Relaxed point defects in Ni6P2Ge (P-62m)

Each is one defect in a periodic cell, named by the atoms that it adds and removes. Nearby atoms may have rearranged, and its site needn't be the most stable one. Unless it was free, the lattice is the bulk crystal's, which may come from another functional.

One interstitial H atom (Ge6HNi36P12), relaxed in r2SCAN with the lattice free:
55
Lattice="-2.9477 5.0464 6.8824 -2.9912 -5.0717 6.8823 -0.0174 -0.0001 20.6396" pbc="T T T"
Ni -1.828 -2.897 5.125
P -2.849 -1.642 6.83
Ni -0.817 1.349 6.781
P -2.937 1.673 6.872
Ni -2.418 -0.061 8.581
Ni -1.818 2.868 8.571
Ni -3.774 -3.596 10.156
P -2.879 -1.596 10.312
Ni -0.798 1.335 10.341
P -2.921 1.674 10.348
Ni -3.682 3.684 10.303
Ni -4.318 0.047 10.383
Ni -1.881 -2.894 11.966
Ni -4.677 -1.991 12.013
Ni -2.366 -0.012 12.031
P -2.997 -1.666 13.658
Ni -0.831 -1.335 13.689
Ni -4.306 0.047 13.705
Ni -3.638 3.706 13.712
P -2.87 1.688 13.758
Ge -2.96 -4.99 15.44
Ni -2.236 -2.704 15.449
Ge -5.868 -0.084 15.443
Ni -2.37 0.062 15.416
Ni -4.614 2.072 15.424
P -2.869 1.686 17.046
Ni -4.296 0.048 17.144
Ni -3.658 3.689 17.148
P -3.001 -1.681 17.239
Ni -0.827 -1.323 17.247
Ge -5.896 0.023 18.841
Ni -1.846 -2.962 18.923
Ni -4.638 -2.037 18.904
Ni -2.426 -0.062 18.874
P -2.949 1.72 20.218
P -2.965 -1.685 20.607
Ni -4.31 0.066 20.597
Ni -3.708 -3.728 20.675
Ni -4.646 -1.999 22.307
Ni -2.395 -0.376 22.325
Ni -2.773 2.171 22.331
Ni -3.723 -3.725 23.944
P -2.93 -1.706 24.033
Ni -4.296 0.031 24.045
P -2.961 1.707 24.426
Ni -4.584 -2.076 25.747
Ni -2.376 -0.105 25.741
Ge -3.032 -4.953 25.811
Ge -5.891 -0.039 25.774
Ni -4.303 0.007 27.451
Ni -3.729 3.686 27.452
Ni -3.803 -3.612 27.663
H -4.185 -2.962 29.227
Ge -5.801 -0.23 29.222
Ni -4.564 1.952 29.22
